Relaxed point defects in Bi2Mg4O9 (P3c1)

Each is one defect in a periodic cell, named by the atoms that it adds and removes. Nearby atoms may have rearranged, and its site needn't be the most stable one. Unless it was free, the lattice is the bulk crystal's, which may come from another functional.

One interstitial Bi atom (Bi17Mg32O72, charge +3), loosely relaxed in r2SCAN:
121
Lattice="10.6003 0 0 5.3002 9.1802 0 0 0 14.2262" pbc="T T T"
Bi -0.001 -0.001 0.126
Bi 7.966 4.59 0.08
Bi 13.239 4.605 0.077
Bi 10.593 9.164 0.08
O 4.397 1.716 0.788
O 6.912 2.95 0.79
O 4.587 4.516 0.785
O 12.203 3.048 0.941
O 7.139 6.267 0.941
O 12.46 9.043 0.94
O 9.806 1.713 0.954
O 9.821 4.432 0.956
O 12.448 6.288 0.955
O 9.529 7.637 0.958
O 14.811 7.635 0.953
O 7.181 9.009 0.955
Mg 2.626 1.507 1.782
Mg 7.98 1.519 1.781
Mg 10.601 6.118 1.822
Mg 5.294 6.154 1.779
Mg 5.294 3.065 1.861
Mg 10.574 3.076 2.428
Mg 13.249 7.615 2.428
Mg 7.979 7.662 2.43
O 8.758 0.126 3.267
O 3.467 0.219 3.34
O 1.036 1.531 3.267
O 6.272 1.507 3.292
O 8.677 2.889 3.338
O 3.484 2.993 3.293
O 6.153 4.668 3.295
O 11.357 4.715 3.317
O 3.76 6.068 3.337
O 9.01 6.163 3.318
O 6.111 7.515 3.266
O 11.436 7.467 3.316
Mg 5.302 9.177 4.007
Mg 8.058 4.646 4.083
Mg 13.148 4.654 4.082
Mg 10.598 9.049 4.076
Bi 5.305 3.051 4.477
Bi 2.495 1.45 4.743
Bi 8.095 1.434 4.737
Bi 10.603 6.115 4.705
Bi 5.311 6.292 4.742
O 9.962 1.401 5.67
O 12.476 3.254 5.678
O 9.501 4.539 5.691
O 7.179 5.925 5.676
O 12.521 5.959 5.688
O 9.78 7.857 5.688
O 15.004 7.923 5.671
O 6.834 9.028 5.673
O 12.141 9.178 5.675
O 4.429 1.462 5.829
O 7.125 3.111 5.819
O 4.343 4.609 5.819
Mg 10.614 3.069 6.677
Mg 7.953 7.628 6.675
Mg 13.232 7.655 6.675
Mg 5.295 3.057 7.166
Bi 8.001 4.595 7.332
Bi 13.214 4.63 7.331
Bi 10.581 9.127 7.328
Bi 5.299 9.175 7.302
O 11.458 1.714 8.009
O 9.042 2.983 8.049
O 11.307 4.445 8.038
O 8.797 6.339 8.038
O 14.095 6.335 8.048
O 6.36 7.575 8.012
O 11.691 7.567 8.036
O 8.665 9.036 8.046
O 13.982 9.062 8.01
O 6.091 1.628 8.198
O 3.665 3.091 8.204
O 6.139 4.455 8.2
Mg 2.634 1.527 8.998
Mg 7.96 1.515 8.997
Mg 5.306 6.132 8.998
Mg 10.599 6.118 8.978
Mg 10.59 3.057 9.629
Mg 13.255 7.64 9.627
Mg 7.952 7.655 9.628
Mg 5.299 3.059 9.846
O 1.822 0.141 10.418
O 7.167 0.133 10.437
O 9.564 1.503 10.417
O 1.832 2.903 10.439
O 9.769 4.75 10.401
O 6.898 6.137 10.438
O 12.198 6.084 10.4
O 4.513 7.529 10.417
O 9.828 7.521 10.401
O 4.234 1.502 10.461
O 7.179 2.914 10.462
O 4.485 4.759 10.463
Mg 7.945 4.609 11.194
Mg 13.234 4.574 11.191
Mg 5.3 9.178 11.204
Mg 10.62 9.172 11.192
Bi 2.621 1.506 11.815
Bi 7.983 1.514 11.814
Bi 10.599 6.119 11.787
Bi 5.295 6.154 11.815
O 6.054 1.354 12.753
O 11.348 1.387 12.829
O 8.805 3.239 12.799
O 3.446 3.258 12.753
O 6.399 4.565 12.753
O 11.648 4.553 12.806
O 8.72 5.993 12.808
O 13.989 6.006 12.797
O 6.127 7.835 12.829
O 11.43 7.81 12.806
O 9.003 9.112 12.8
O 14.323 9.134 12.828
Mg 5.3 3.059 13.498
Mg 10.607 3.061 13.774
Mg 7.947 7.641 13.775
Mg 13.243 7.656 13.773

One interstitial Bi atom (Bi17Mg32O72, charge +4, atomic moments summing to 0.9 μB), loosely relaxed in r2SCAN:
121
Lattice="10.6003 0 0 5.3002 9.1802 0 0 0 14.2262" pbc="T T T"
Bi -0.001 -0.001 0.113
Bi 7.968 4.582 0.076
Bi 13.245 4.608 0.075
Bi 10.585 9.167 0.075
O 4.39 1.714 0.791
O 6.917 2.945 0.792
O 4.588 4.519 0.79
O 9.821 1.713 0.955
O 12.218 3.057 0.961
O 9.818 4.43 0.963
O 7.139 6.248 0.96
O 12.452 6.286 0.962
O 9.528 7.64 0.963
O 14.804 7.648 0.955
O 7.173 8.995 0.955
O 12.442 9.051 0.96
Mg 2.618 1.487 1.762
Mg 8 1.522 1.761
Mg 10.6 6.118 1.817
Mg 5.281 6.167 1.76
Mg 5.297 3.06 1.85
Mg 10.574 3.079 2.421
Mg 13.246 7.615 2.42
Mg 7.981 7.66 2.421
O 8.741 0.13 3.26
O 3.461 0.231 3.345
O 1.043 1.543 3.26
O 6.214 1.556 3.331
O 8.669 2.879 3.344
O 3.547 3.019 3.33
O 6.143 4.598 3.33
O 11.349 4.714 3.326
O 3.772 6.066 3.343
O 9.011 6.172 3.326
O 6.117 7.502 3.259
O 11.443 7.466 3.326
Mg 5.3 9.178 3.98
Mg 8.072 4.643 4.074
Mg 13.142 4.667 4.072
Mg 10.587 9.043 4.072
Bi 5.301 3.056 4.488
Bi 8.106 1.423 4.749
Bi 10.601 6.117 4.707
Bi 5.315 6.306 4.749
Bi 2.479 1.446 4.75
O 9.971 1.399 5.668
O 12.474 3.263 5.674
O 9.479 4.534 5.692
O 7.188 5.922 5.674
O 12.535 5.941 5.69
O 9.788 7.88 5.692
O 15.002 7.933 5.669
O 6.827 9.021 5.669
O 12.136 9.171 5.674
O 4.461 1.556 5.783
O 7.023 3.086 5.78
O 4.415 4.535 5.781
Mg 10.599 3.069 6.675
Mg 7.96 7.641 6.674
Mg 13.24 7.642 6.674
Mg 5.297 3.057 7.195
Bi 5.3 9.176 7.32
Bi 7.997 4.627 7.354
Bi 13.19 4.609 7.352
Bi 10.612 9.116 7.351
O 11.454 1.723 8.004
O 9.007 2.975 8.009
O 11.283 4.443 8.038
O 14.12 6.308 8.007
O 8.808 6.362 8.038
O 11.707 7.546 8.037
O 6.369 7.576 8.007
O 8.676 9.071 8.005
O 13.979 9.053 8.006
O 6.096 1.623 8.205
O 3.659 3.088 8.208
O 6.143 4.462 8.208
Mg 2.63 1.528 9.003
Mg 7.961 1.51 9.003
Mg 5.31 6.135 9.004
Mg 10.599 6.118 8.992
Mg 10.591 3.058 9.641
Mg 13.254 7.641 9.64
Mg 7.953 7.654 9.641
Mg 5.299 3.059 9.875
O 1.823 0.143 10.408
O 7.167 0.134 10.437
O 9.563 1.504 10.408
O 1.833 2.902 10.438
O 9.766 4.751 10.399
O 6.898 6.136 10.438
O 12.2 6.081 10.398
O 4.513 7.527 10.408
O 9.831 7.524 10.399
O 4.233 1.499 10.459
O 7.182 2.914 10.461
O 4.482 4.761 10.46
Mg 7.944 4.61 11.194
Mg 13.233 4.573 11.193
Mg 5.3 9.178 11.192
Mg 10.622 9.172 11.193
Bi 2.622 1.505 11.812
Bi 7.984 1.515 11.812
Bi 10.599 6.119 11.786
Bi 5.293 6.154 11.812
O 6.053 1.354 12.752
O 11.35 1.389 12.826
O 8.81 3.236 12.798
O 3.446 3.258 12.752
O 6.399 4.564 12.752
O 11.65 4.555 12.808
O 8.72 5.991 12.81
O 13.989 6.01 12.798
O 6.128 7.833 12.827
O 11.429 7.811 12.809
O 8.998 9.109 12.798
O 14.321 9.134 12.826
Mg 5.299 3.059 13.496
Mg 10.613 3.063 13.775
Mg 7.946 7.634 13.776
Mg 13.239 7.659 13.775

One interstitial Bi atom (Bi17Mg32O72, charge +2, atomic moments summing to 0.9 μB), loosely relaxed in r2SCAN:
121
Lattice="10.6003 0 0 5.3002 9.1802 0 0 0 14.2262" pbc="T T T"
Bi 7.966 4.59 0.082
Bi 13.24 4.601 0.081
Bi 5.298 9.178 0.132
Bi 10.595 9.165 0.082
O 4.394 1.718 0.776
O 6.912 2.945 0.774
O 4.589 4.51 0.777
O 9.797 1.717 0.942
O 12.198 3.043 0.931
O 9.826 4.436 0.945
O 7.137 6.273 0.929
O 12.445 6.288 0.946
O 14.815 7.619 0.938
O 7.188 9.016 0.943
O 12.467 9.04 0.928
O 9.53 7.634 0.95
Mg 2.628 1.514 1.793
Mg 7.973 1.516 1.796
Mg 5.299 6.143 1.795
Mg 10.601 6.118 1.824
Mg 5.3 3.058 1.862
Mg 10.568 3.074 2.432
Mg 13.256 7.613 2.43
Mg 7.977 7.666 2.433
O 8.772 0.123 3.24
O 6.266 1.494 3.243
O 3.47 0.215 3.328
O 1.032 1.525 3.252
O 8.678 2.904 3.316
O 3.462 2.99 3.266
O 6.165 4.678 3.251
O 11.359 4.72 3.307
O 3.749 6.061 3.319
O 9.013 6.161 3.304
O 6.109 7.524 3.25
O 11.434 7.468 3.306
Mg 5.302 9.176 4.006
Mg 8.056 4.647 4.076
Mg 13.149 4.649 4.078
Mg 10.6 9.055 4.073
Bi 5.313 3.051 4.475
Bi 2.49 1.448 4.743
Bi 8.11 1.429 4.746
Bi 10.597 6.116 4.703
Bi 5.306 6.297 4.743
O 10.004 1.411 5.674
O 12.472 3.266 5.684
O 9.519 4.536 5.691
O 7.206 5.924 5.684
O 12.511 5.97 5.688
O 9.764 7.843 5.685
O 14.986 7.944 5.674
O 6.841 9.011 5.672
O 12.105 9.158 5.693
O 4.406 1.437 5.858
O 7.141 3.139 5.865
O 4.316 4.62 5.856
Mg 10.623 3.074 6.685
Mg 7.953 7.621 6.683
Mg 13.222 7.66 6.683
Mg 5.294 3.062 7.156
Bi 0.001 0.004 7.296
Bi 7.999 4.596 7.331
Bi 13.222 4.632 7.332
Bi 10.581 9.126 7.33
O 11.464 1.714 8.026
O 11.317 4.448 8.05
O 6.354 7.578 8.018
O 13.983 9.068 8.018
O 9.048 2.993 8.062
O 8.796 6.332 8.052
O 14.087 6.34 8.061
O 11.686 7.567 8.053
O 8.668 9.026 8.06
O 6.082 1.632 8.209
O 3.67 3.093 8.219
O 6.139 4.455 8.214
Mg 2.639 1.524 8.996
Mg 7.957 1.52 8.99
Mg 5.303 6.133 8.994
Mg 10.599 6.117 8.978
Mg 10.592 3.056 9.62
Mg 13.254 7.642 9.616
Mg 7.952 7.654 9.618
Mg 5.299 3.058 9.826
O 1.824 0.139 10.425
O 7.169 0.134 10.442
O 9.563 1.506 10.422
O 1.831 2.901 10.446
O 9.775 4.747 10.41
O 6.898 6.141 10.443
O 12.199 6.088 10.41
O 4.51 7.527 10.424
O 9.825 7.517 10.411
O 4.235 1.505 10.469
O 7.177 2.912 10.467
O 4.487 4.757 10.469
Mg 7.945 4.609 11.191
Mg 13.235 4.573 11.192
Mg 5.299 9.179 11.206
Mg 10.62 9.171 11.191
Bi 2.621 1.505 11.822
Bi 7.983 1.513 11.82
Bi 10.6 6.118 11.797
Bi 5.295 6.154 11.821
O 6.053 1.353 12.752
O 11.347 1.385 12.828
O 8.806 3.242 12.796
O 3.446 3.257 12.753
O 6.399 4.564 12.752
O 11.651 4.552 12.805
O 8.717 5.991 12.806
O 13.986 6.002 12.796
O 6.128 7.837 12.827
O 11.43 7.812 12.805
O 9.006 9.11 12.798
O 14.324 9.132 12.827
Mg 5.3 3.058 13.501
Mg 10.607 3.06 13.77
Mg 7.948 7.641 13.772
Mg 13.244 7.653 13.769

O in place of one Mg atom (Bi16Mg31O73, charge +2, atomic moments summing to 1.7 μB), loosely relaxed in r2SCAN:
120
Lattice="10.6003 0 0 5.3002 9.1802 0 0 0 14.2262" pbc="T T T"
Bi 10.597 0.003 0.109
Bi 7.95 4.614 0.087
Bi 13.228 4.557 0.134
Bi 10.655 9.166 0.115
O 9.747 1.725 0.914
O 9.841 4.472 0.908
O 7.139 6.307 0.921
O 12.437 6.285 0.939
O 9.545 7.634 0.944
O 4.565 1.689 0.979
O 12.154 2.988 0.992
O 6.867 3.082 0.952
O 4.504 4.399 0.989
O 14.851 7.61 0.961
O 12.536 9.026 0.983
O 7.171 9.054 0.988
Mg 2.76 1.518 1.764
Mg 7.917 1.613 1.783
Mg 5.286 6.071 1.808
Mg 10.61 6.132 1.833
Mg 10.457 3.191 2.37
Mg 13.25 7.544 2.398
Mg 8.051 7.653 2.409
Mg 5.31 3.049 2.465
O 9.026 0.23 3.217
O 3.411 0.173 3.33
O 11.052 1.334 3.318
O 6.457 1.457 3.313
O 3.295 2.832 3.313
O 8.686 2.967 3.331
O 11.394 4.715 3.312
O 3.701 6.105 3.346
O 9.028 6.123 3.303
O 6.266 7.228 3.251
O 11.434 7.507 3.316
O 10.413 0.171 3.378
O 6.093 4.782 3.355
Mg 13.216 4.559 4.11
Mg 7.936 4.674 4.139
Mg 10.644 9.158 4.11
Bi 10.61 6.116 4.704
Bi 2.726 1.472 4.832
Bi 7.952 1.65 4.81
Bi 5.229 6.134 4.797
O 4.626 1.402 5.683
O 12.389 3.184 5.668
O 7.075 3.314 5.715
O 4.197 4.488 5.685
O 9.504 4.581 5.715
O 12.494 5.942 5.706
O 7.162 6.006 5.719
O 9.811 7.855 5.692
O 12.239 9.155 5.671
O 9.765 1.493 5.801
O 15.023 7.781 5.762
O 6.956 9.14 5.75
Mg 5.299 3.072 6.709
Mg 10.578 3.092 6.709
Mg 13.243 7.633 6.696
Mg 7.973 7.654 6.695
Bi 10.591 0.003 7.191
Bi 2.648 4.575 7.274
Bi 7.933 4.628 7.295
Bi 10.632 9.178 7.274
O 6.149 1.721 8.037
O 11.409 1.705 8.036
O 3.712 2.99 8.037
O 6.372 7.637 8.04
O 11.687 7.597 8.047
O 8.739 9.048 8.047
O 9.005 3.066 8.082
O 11.352 4.445 8.054
O 6.031 4.464 8.061
O 8.784 6.333 8.064
O 14.064 6.28 8.063
O 14.016 9.028 8.05
Mg 2.634 1.515 8.958
Mg 7.973 1.529 8.955
Mg 5.296 6.15 8.962
Mg 10.606 6.123 8.97
Mg 5.302 3.066 9.622
Mg 10.604 3.058 9.613
Mg 7.957 7.653 9.609
Mg 13.259 7.654 9.609
O 1.847 0.146 10.426
O 7.141 0.153 10.42
O 4.263 1.517 10.43
O 9.561 1.518 10.427
O 1.868 2.923 10.427
O 7.163 2.924 10.425
O 4.484 4.736 10.435
O 9.796 4.742 10.426
O 6.901 6.109 10.418
O 12.212 6.106 10.432
O 4.509 7.514 10.431
O 9.822 7.521 10.431
Mg 5.31 0.004 11.202
Mg 2.655 4.588 11.213
Mg 7.953 4.593 11.185
Mg 5.308 9.177 11.189
Bi 2.661 1.524 11.795
Bi 7.959 1.53 11.792
Bi 5.3 6.119 11.797
Bi 10.609 6.121 11.799
O 6.082 1.393 12.832
O 11.368 1.39 12.817
O 8.774 3.247 12.804
O 11.669 4.537 12.818
O 6.357 4.551 12.811
O 8.713 6.003 12.799
O 14.024 5.955 12.838
O 6.131 7.832 12.816
O 11.456 7.822 12.819
O 14.317 9.137 12.813
O 9.032 9.157 12.839
O 3.473 3.209 12.851
Mg 10.592 3.051 13.746
Mg 5.307 3.061 13.781
Mg 13.281 7.629 13.762
Mg 7.956 7.671 13.764

O in place of one Mg atom (Bi16Mg31O73, charge -2), loosely relaxed in r2SCAN:
120
Lattice="10.6003 0 0 5.3002 9.1802 0 0 0 14.2262" pbc="T T T"
Bi 7.876 4.517 0.041
Bi 10.616 0.157 0.125
Bi 13.026 4.506 0.139
Bi 10.601 9.165 0.102
O 10.578 4.987 0.342
O 6.803 2.988 0.936
O 4.409 4.422 0.918
O 7.099 6.249 0.901
O 14.893 7.709 0.927
O 7.201 9.023 0.936
O 12.476 9.032 0.941
O 4.484 1.671 0.951
O 12.597 6.361 0.985
O 9.513 7.644 0.965
O 9.709 1.662 1.098
O 12.264 2.927 1.128
O 9.595 4.431 1.263
Mg 5.239 6.106 1.755
Mg 2.707 1.457 1.871
Mg 7.897 1.516 1.854
Mg 10.7 6.252 1.851
Mg 10.637 2.975 2.4
Mg 5.281 3.06 2.448
Mg 7.933 7.632 2.45
Mg 13.304 7.661 2.459
O 3.467 0.114 3.342
O 6.34 1.519 3.333
O 8.748 2.913 3.342
O 6.121 4.723 3.296
O 11.416 4.732 3.31
O 3.707 6.101 3.316
O 6.095 7.506 3.315
O 11.431 7.519 3.334
O 8.745 0.123 3.365
O 1.056 1.479 3.361
O 3.484 2.888 3.376
O 9.001 6.148 3.355
Mg 2.659 4.567 4.068
Mg 7.966 4.593 4.075
Mg 5.293 9.158 4.104
Mg 10.61 9.17 4.101
Bi 2.653 1.505 4.714
Bi 7.953 1.528 4.703
Bi 5.312 6.103 4.668
Bi 10.611 6.102 4.691
O 4.551 1.368 5.714
O 9.846 1.373 5.717
O 7.12 3.234 5.705
O 12.426 3.227 5.709
O 4.241 4.541 5.698
O 9.538 4.534 5.706
O 7.201 5.964 5.696
O 12.505 5.97 5.698
O 9.79 7.81 5.711
O 15.088 7.811 5.703
O 6.891 9.114 5.722
O 12.188 9.133 5.711
Mg 5.302 3.049 6.662
Mg 10.604 3.043 6.671
Mg 7.96 7.629 6.669
Mg 13.258 7.637 6.658
Bi 2.654 4.578 7.247
Bi 7.956 4.576 7.25
Bi 5.303 9.157 7.262
Bi 10.609 9.164 7.256
O 6.128 1.702 8.038
O 11.427 1.694 8.038
O 3.729 3.001 8.029
O 9.025 3.005 8.036
O 6.057 4.438 8.035
O 11.357 4.435 8.036
O 8.779 6.289 8.046
O 14.083 6.292 8.031
O 6.378 7.584 8.041
O 11.677 7.596 8.041
O 8.714 9.015 8.045
O 13.998 9.024 8.037
Mg 2.656 1.509 8.954
Mg 7.95 1.521 8.96
Mg 5.302 6.106 8.967
Mg 10.608 6.108 8.978
Mg 5.29 3.044 9.595
Mg 10.61 3.043 9.623
Mg 7.952 7.628 9.611
Mg 13.246 7.647 9.597
O 1.842 0.136 10.377
O 7.124 0.141 10.416
O 4.255 1.488 10.408
O 9.54 1.494 10.392
O 1.895 2.908 10.358
O 7.15 2.902 10.371
O 4.498 4.74 10.389
O 9.774 4.725 10.393
O 6.887 6.096 10.415
O 12.187 6.117 10.364
O 4.51 7.522 10.39
O 9.804 7.479 10.443
Mg 2.675 4.607 11.146
Mg 7.929 4.568 11.163
Mg 10.591 9.149 11.213
Mg 5.31 9.172 11.207
Bi 2.635 1.524 11.794
Bi 7.946 1.53 11.8
Bi 5.273 6.138 11.816
Bi 10.606 6.056 11.83
O 11.851 4.559 12.568
O 0.77 1.305 12.713
O 8.663 3.27 12.72
O 6.027 1.383 12.793
O 3.442 3.19 12.812
O 6.28 4.513 12.78
O 8.661 5.964 12.779
O 14.032 5.985 12.795
O 6.119 7.824 12.791
O 11.442 7.795 12.821
O 9.017 9.108 12.793
O 14.305 9.162 12.803
Mg 5.201 3.057 13.794
Mg 7.918 7.633 13.783
Mg 13.32 7.636 13.793

O in place of one Mg atom (Bi16Mg31O73, charge +1, atomic moments summing to 0.9 μB), loosely relaxed in r2SCAN:
120
Lattice="10.6003 0 0 5.3002 9.1802 0 0 0 14.2262" pbc="T T T"
Bi 10.593 0.002 0.132
Bi 7.95 4.607 0.1
Bi 13.23 4.564 0.133
Bi 10.649 9.17 0.133
O 9.745 1.73 0.888
O 6.865 3.072 0.944
O 9.842 4.461 0.911
O 7.135 6.301 0.922
O 12.421 6.29 0.923
O 9.542 7.629 0.94
O 14.838 7.596 0.934
O 7.187 9.044 0.944
O 4.543 1.694 0.979
O 12.157 2.991 0.966
O 4.504 4.404 0.974
O 12.541 9.032 0.979
Mg 2.719 1.503 1.772
Mg 7.937 1.617 1.784
Mg 5.295 6.074 1.816
Mg 10.599 6.126 1.834
Mg 10.504 3.14 2.388
Mg 7.995 7.649 2.434
Mg 13.254 7.555 2.397
Mg 5.294 3.044 2.491
O 9.115 0.254 3.243
O 6.179 7.348 3.223
O 3.419 0.16 3.314
O 6.47 1.442 3.3
O 11.278 1.369 3.282
O 3.285 2.835 3.299
O 8.709 2.956 3.312
O 11.401 4.719 3.304
O 3.687 6.107 3.32
O 9.011 6.114 3.302
O 11.424 7.51 3.309
O 6.065 4.738 3.355
O 10.494 0.208 3.642
Mg 7.918 4.641 4.116
Mg 13.235 4.57 4.11
Mg 10.625 9.168 4.103
Bi 10.607 6.111 4.695
Bi 5.252 6.167 4.745
Bi 2.637 1.458 4.779
Bi 7.995 1.61 4.779
O 4.569 1.395 5.666
O 12.393 3.2 5.68
O 7.101 3.279 5.702
O 4.201 4.528 5.683
O 9.514 4.573 5.715
O 7.18 6.005 5.7
O 12.483 5.954 5.707
O 9.8 7.845 5.689
O 12.226 9.149 5.671
O 15.014 7.761 5.789
O 6.959 9.124 5.785
O 9.763 1.505 5.85
Mg 5.294 3.071 6.668
Mg 10.587 3.101 6.727
Mg 7.977 7.645 6.705
Mg 13.233 7.631 6.706
Bi 15.885 9.177 7.196
Bi 5.319 0.014 7.255
Bi 2.662 4.58 7.263
Bi 7.928 4.615 7.275
O 6.145 1.725 8.028
O 3.719 2.994 8.034
O 6.031 4.46 8.048
O 11.67 7.615 8.049
O 11.407 1.701 8.052
O 9.006 3.079 8.102
O 11.371 4.447 8.063
O 8.779 6.316 8.063
O 14.049 6.281 8.085
O 6.371 7.634 8.051
O 8.742 9.04 8.066
O 14.012 9.028 8.063
Mg 2.635 1.518 8.952
Mg 7.969 1.532 8.95
Mg 5.294 6.144 8.953
Mg 10.606 6.124 8.96
Mg 5.299 3.063 9.597
Mg 10.606 3.059 9.611
Mg 7.953 7.651 9.602
Mg 13.256 7.657 9.604
O 1.848 0.143 10.432
O 7.136 0.151 10.426
O 4.262 1.52 10.431
O 9.559 1.521 10.433
O 1.867 2.922 10.431
O 7.154 2.923 10.426
O 4.488 4.734 10.432
O 9.798 4.742 10.431
O 6.903 6.107 10.421
O 12.208 6.114 10.438
O 4.508 7.514 10.436
O 9.814 7.518 10.437
Mg 5.304 0.003 11.205
Mg 2.655 4.591 11.206
Mg 7.953 4.589 11.184
Mg 5.307 9.179 11.196
Bi 2.659 1.522 11.799
Bi 7.955 1.53 11.792
Bi 5.302 6.119 11.799
Bi 10.605 6.122 11.804
O 6.08 1.392 12.837
O 11.364 1.383 12.813
O 3.474 3.215 12.841
O 8.771 3.251 12.797
O 11.668 4.538 12.814
O 6.358 4.55 12.813
O 8.71 5.999 12.806
O 14.016 5.956 12.826
O 6.126 7.831 12.818
O 11.45 7.829 12.823
O 14.319 9.138 12.811
O 9.039 9.155 12.834
Mg 10.591 3.05 13.743
Mg 5.302 3.06 13.787
Mg 13.276 7.633 13.758
Mg 7.956 7.669 13.767

O in place of one Mg atom (Bi16Mg31O73, charge -1, atomic moments summing to 0.9 μB), loosely relaxed in r2SCAN:
120
Lattice="10.6003 0 0 5.3002 9.1802 0 0 0 14.2262" pbc="T T T"
Bi 10.615 0.14 0.124
Bi 13.149 4.534 0.139
Bi 10.597 9.16 0.1
O 10.437 4.938 0.359
O 4.478 1.674 0.943
O 6.82 2.986 0.922
O 4.493 4.431 0.916
O 7.12 6.248 0.903
O 14.882 7.693 0.929
O 7.205 9.02 0.937
O 12.474 9.027 0.947
O 12.542 6.343 0.976
O 9.537 7.602 0.952
O 9.737 1.661 1.121
O 12.265 3.004 1.123
O 9.583 4.329 1.205
Mg 5.269 6.125 1.789
Mg 2.693 1.482 1.866
Mg 7.915 1.512 1.859
Mg 10.74 6.285 1.925
Mg 10.666 2.951 2.463
Mg 5.294 3.057 2.46
Mg 7.957 7.639 2.463
Mg 13.313 7.662 2.469
O 3.487 0.12 3.331
O 6.356 1.519 3.323
O 8.763 2.916 3.344
O 6.131 4.722 3.298
O 11.418 4.739 3.305
O 3.714 6.095 3.307
O 9.033 6.117 3.311
O 6.109 7.498 3.309
O 8.757 0.122 3.367
O 1.076 1.466 3.355
O 3.484 2.893 3.366
O 11.447 7.523 3.36
Mg 2.664 4.568 4.075
Mg 7.971 4.589 4.079
Mg 5.306 9.151 4.104
Mg 10.624 9.178 4.108
Bi 2.672 1.502 4.713
Bi 7.96 1.528 4.703
Bi 5.319 6.096 4.67
Bi 10.617 6.1 4.711
O 4.562 1.367 5.713
O 9.854 1.374 5.715
O 7.127 3.232 5.706
O 12.432 3.222 5.706
O 4.244 4.539 5.698
O 9.542 4.534 5.706
O 7.214 5.963 5.688
O 12.51 5.964 5.699
O 9.788 7.807 5.707
O 15.095 7.808 5.696
O 6.898 9.116 5.717
O 12.19 9.136 5.713
Mg 5.306 3.048 6.665
Mg 10.609 3.041 6.674
Mg 7.961 7.63 6.668
Mg 13.263 7.638 6.654
Bi 2.659 4.574 7.253
Bi 7.953 4.575 7.253
Bi 5.306 9.16 7.262
Bi 10.611 9.166 7.263
O 6.124 1.703 8.043
O 11.428 1.696 8.045
O 3.729 2.999 8.035
O 9.026 3.007 8.04
O 6.055 4.439 8.036
O 11.36 4.432 8.037
O 8.778 6.287 8.044
O 14.079 6.294 8.027
O 6.378 7.584 8.036
O 11.678 7.591 8.038
O 8.714 9.018 8.044
O 14.001 9.025 8.033
Mg 2.652 1.513 8.961
Mg 7.947 1.52 8.955
Mg 5.294 6.108 8.952
Mg 10.608 6.105 8.959
Mg 10.606 3.043 9.615
Mg 5.279 3.053 9.594
Mg 7.942 7.633 9.596
Mg 13.238 7.645 9.585
O 1.837 0.132 10.378
O 7.118 0.135 10.413
O 4.248 1.501 10.417
O 9.538 1.502 10.4
O 1.873 2.913 10.387
O 7.142 2.901 10.368
O 4.464 4.749 10.39
O 9.777 4.73 10.392
O 6.879 6.095 10.4
O 12.187 6.108 10.378
O 4.497 7.539 10.383
O 9.8 7.496 10.428
Mg 7.926 4.568 11.127
Mg 0.008 0 11.208
Mg 13.243 4.594 11.191
Mg 10.586 9.165 11.211
Bi 2.627 1.512 11.788
Bi 7.937 1.527 11.787
Bi 10.595 6.088 11.801
Bi 5.26 6.152 11.779
O 0.771 1.291 12.723
O 8.643 3.285 12.722
O 6.224 4.499 12.739
O 11.786 4.606 12.69
O 6.03 1.375 12.792
O 3.44 3.201 12.81
O 8.643 5.969 12.777
O 14.024 5.989 12.808
O 6.108 7.804 12.795
O 11.432 7.799 12.819
O 9.015 9.111 12.8
O 14.299 9.171 12.813
Mg 5.202 3.021 13.773
Mg 7.916 7.644 13.774
Mg 13.304 7.646 13.794
Bi 7.769 4.531 14.189
